Relaxed crystal structures

Zr8FeIr3 (C222), relaxed in r2SCAN:
{"group": "C222", "cell": {"a": 5.775, "b": 9.138, "c": 9.14}, "sites": [["Zr", "4k", 0.25, 0.25, 0.0738], ["Zr", "4k", 0.25, 0.25, 0.4238], ["Zr", "8l", 0.247, 0.0745, 0.7541], ["Fe", "2a", 0, 0, 0], ["Ir", "2b", 0, 0.5, 0], ["Ir", "2c", 0.5, 0, 0.5], ["Ir", "2d", 0, 0, 0.5]]}

Fe3IrN (Pm-3m), relaxed in r2SCAN:
{"group": "Pm-3m", "cell": {"a": 3.839}, "sites": [["Ir", "1a", 0, 0, 0], ["N", "1b", 0.5, 0.5, 0.5], ["Fe", "3c", 0, 0.5, 0.5]]}

Fe2Ir2H (I4/mmm), relaxed in r2SCAN:
{"group": "I4/mmm", "cell": {"a": 4.018, "c": 6.919}, "sites": [["H", "2a", 0, 0, 0], ["Fe", "4c", 0, 0.5, 0], ["Ir", "4e", 0, 0, 0.2584]]}

Mn4Ir4H (P4/mmm), relaxed in r2SCAN:
{"group": "P4/mmm", "cell": {"a": 3.939, "c": 7.181}, "sites": [["H", "1a", 0, 0, 0], ["Mn", "2f", 0, 0.5, 0], ["Mn", "2e", 0, 0.5, 0.5], ["Ir", "2g", 0, 0, 0.2557], ["Ir", "2h", 0.5, 0.5, 0.2536]]}

Mn2FeIrSi (P21), relaxed in r2SCAN:
{"group": "P2_1", "cell": {"a": 6.482, "b": 6.426, "c": 6.51, "beta": 91.02}, "sites": [["Mn", "2a", 0.0392, 0, 0.4479], ["Mn", "2a", 0.2038, 0.5789, 0.8991], ["Mn", "2a", 0.309, 0.6593, 0.3623], ["Mn", "2a", 0.4504, 0.2645, 0.9663], ["Fe", "2a", 0.1132, 0.3202, 0.2108], ["Fe", "2a", 0.3432, 0.9029, 0.7109], ["Ir", "2a", 0.0757, 0.1867, 0.8153], ["Ir", "2a", 0.4405, 0.0594, 0.3136], ["Si", "2a", 0.1754, 0.9392, 0.0748], ["Si", "2a", 0.3093, 0.3077, 0.5576]]}

Mn5FeIr4 (I41md), relaxed in r2SCAN:
{"group": "I4_1md", "cell": {"a": 3.747, "c": 38.442}, "sites": [["Mn", "4a", 0, 0, 0], ["Mn", "4a", 0, 0, 0.0997], ["Mn", "4a", 0, 0, 0.2], ["Ir", "4a", 0, 0, 0.3004], ["Fe", "4a", 0, 0, 0.4001], ["Ir", "4a", 0, 0, 0.4996], ["Ir", "4a", 0, 0, 0.6023], ["Ir", "4a", 0, 0, 0.698], ["Mn", "4a", 0, 0, 0.8006], ["Mn", "4a", 0, 0, 0.9]]}

Mn5FeIr3Pt (I41md), relaxed in r2SCAN:
{"group": "I4_1md", "cell": {"a": 3.77, "c": 38.46}, "sites": [["Mn", "4a", 0, 0, 0], ["Mn", "4a", 0, 0, 0.0991], ["Mn", "4a", 0, 0, 0.1988], ["Ir", "4a", 0, 0, 0.3], ["Fe", "4a", 0, 0, 0.398], ["Ir", "4a", 0, 0, 0.4992], ["Ir", "4a", 0, 0, 0.6008], ["Pt", "4a", 0, 0, 0.697], ["Mn", "4a", 0, 0, 0.7999], ["Mn", "4a", 0, 0, 0.8981]]}

Mn5FeOsIr3 (I41md), relaxed in r2SCAN:
{"group": "I4_1md", "cell": {"a": 3.767, "c": 38.034}, "sites": [["Mn", "4a", 0, 0, 0], ["Mn", "4a", 0, 0, 0.1], ["Mn", "4a", 0, 0, 0.1997], ["Ir", "4a", 0, 0, 0.3], ["Fe", "4a", 0, 0, 0.4008], ["Ir", "4a", 0, 0, 0.4986], ["Ir", "4a", 0, 0, 0.6028], ["Os", "4a", 0, 0, 0.6985], ["Mn", "4a", 0, 0, 0.8009], ["Mn", "4a", 0, 0, 0.9005]]}

Mn3FeIr2 (I41md), relaxed in r2SCAN:
{"group": "I4_1md", "cell": {"a": 3.736, "c": 23.046}, "sites": [["Mn", "4a", 0, 0, 0], ["Mn", "4a", 0, 0, 0.1681], ["Fe", "4a", 0, 0, 0.3332], ["Ir", "4a", 0, 0, 0.5034], ["Ir", "4a", 0, 0, 0.665], ["Mn", "4a", 0, 0, 0.8352]]}

Mn6FeIr3 (I41md), relaxed in r2SCAN:
{"group": "I4_1md", "cell": {"a": 3.777, "c": 38.171}, "sites": [["Ir", "4a", 0, 0, 0], ["Ir", "4a", 0, 0, 0.0972], ["Mn", "4a", 0, 0, 0.1991], ["Fe", "4a", 0, 0, 0.2991], ["Ir", "4a", 0, 0, 0.3994], ["Mn", "4a", 0, 0, 0.5005], ["Mn", "4a", 0, 0, 0.5988], ["Mn", "4a", 0, 0, 0.6993], ["Mn", "4a", 0, 0, 0.7989], ["Mn", "4a", 0, 0, 0.8967]]}

Mn6FeIr2Ga (I41md), relaxed in r2SCAN:
{"group": "I4_1md", "cell": {"a": 3.75, "c": 38.835}, "sites": [["Ir", "4a", 0, 0, 0], ["Ir", "4a", 0, 0, 0.0977], ["Mn", "4a", 0, 0, 0.1997], ["Fe", "4a", 0, 0, 0.2994], ["Ga", "4a", 0, 0, 0.3981], ["Mn", "4a", 0, 0, 0.5016], ["Mn", "4a", 0, 0, 0.5976], ["Mn", "4a", 0, 0, 0.7012], ["Mn", "4a", 0, 0, 0.7988], ["Mn", "4a", 0, 0, 0.8977]]}

Mn6FeOsIr2 (I41md), relaxed in r2SCAN:
{"group": "I4_1md", "cell": {"a": 3.769, "c": 38.039}, "sites": [["Ir", "4a", 0, 0, 0], ["Mn", "4a", 0, 0, 0.0985], ["Mn", "4a", 0, 0, 0.198], ["Fe", "4a", 0, 0, 0.2984], ["Ir", "4a", 0, 0, 0.398], ["Mn", "4a", 0, 0, 0.4994], ["Os", "4a", 0, 0, 0.5961], ["Mn", "4a", 0, 0, 0.698], ["Mn", "4a", 0, 0, 0.7989], ["Mn", "4a", 0, 0, 0.8955]]}
